Relaxed point defects in SiB39P40 (P-4)

Each is one defect in a periodic cell, named by the atoms that it adds and removes. Nearby atoms may have rearranged, and its site needn't be the most stable one. Unless it was free, the lattice is the bulk crystal's, which may come from another functional.

One interstitial H atom (B39HP40Si), relaxed in r2SCAN+rVV10 with the lattice free:
81
Lattice="-0.0341 -0.0118 9.1198 10.2232 0.0181 -0.0381 0.0181 10.1753 -0.0132" pbc="T T T"
B 9.177 3.099 0
B 8.181 6.139 -0.028
B 7.093 9.176 -0.012
P 4.632 1.556 1.111
P 7.664 2.557 1.122
P 0.522 3.584 1.129
P 3.61 4.591 1.085
P 6.655 5.616 1.104
P 9.719 6.636 1.09
P 2.575 7.645 1.093
P 5.594 8.664 1.122
P 1.7 0.597 1.209
P 8.548 9.636 1.212
B 4.094 3.075 2.246
B 7.155 4.089 2.248
B 3.109 6.108 2.209
B 6.146 7.136 2.247
B 2.102 9.185 2.247
B 5.101 0.024 2.265
B 8.144 1.052 2.293
B 1.035 2.086 2.298
B 0.014 5.109 2.274
B 9.216 8.128 2.273
P 1.596 5.619 3.34
P 6.621 0.529 3.419
P 9.711 1.551 3.385
P 2.564 2.587 3.417
P 5.61 3.583 3.387
P 8.689 4.603 3.373
P 4.618 6.624 3.378
P 7.675 7.627 3.401
P 0.569 8.694 3.355
P 3.613 9.685 3.405
B 1.292 7.222 4.34
B 0.003 -0.001 4.55
B 3.058 1.039 4.544
B 6.1 2.06 4.53
B 9.184 3.077 4.514
B 2.033 4.115 4.535
B 5.06 5.089 4.529
B 8.074 6.072 4.516
B 4.167 8.163 4.524
B 7.177 9.172 4.527
H 0.36 6.913 5.048
P 7.629 2.569 5.643
P 2.65 7.655 5.618
P 8.708 9.679 5.641
P 1.522 0.52 5.675
P 4.582 1.547 5.68
P 0.499 3.597 5.661
P 3.549 4.593 5.669
P 6.579 5.589 5.66
P 5.659 8.668 5.669
P 9.224 6.455 5.981
B 5.096 0.014 6.811
B 8.125 1.04 6.765
B 1.02 2.072 6.786
B 4.067 3.071 6.81
B 7.126 4.076 6.803
B 3.053 6.119 6.798
B 6.115 7.135 6.808
B 9.112 8.155 6.82
B 2.079 9.148 6.757
B 10.178 5.048 6.851
P 9.636 1.699 7.823
P 0.555 8.486 7.82
P 2.541 2.56 7.947
P 5.605 3.571 7.941
P 1.522 5.575 7.943
P 4.581 6.623 7.939
P 3.579 9.669 7.935
P 6.614 0.526 7.956
P 8.644 4.592 7.967
P 7.617 7.66 7.977
B 3.091 1.047 9.073
B 6.117 2.053 9.089
B 2.029 4.067 9.093
B 5.101 5.093 9.072
B 1.013 7.076 9.097
B 4.06 8.142 9.079
Si -0.016 10.162 9.09
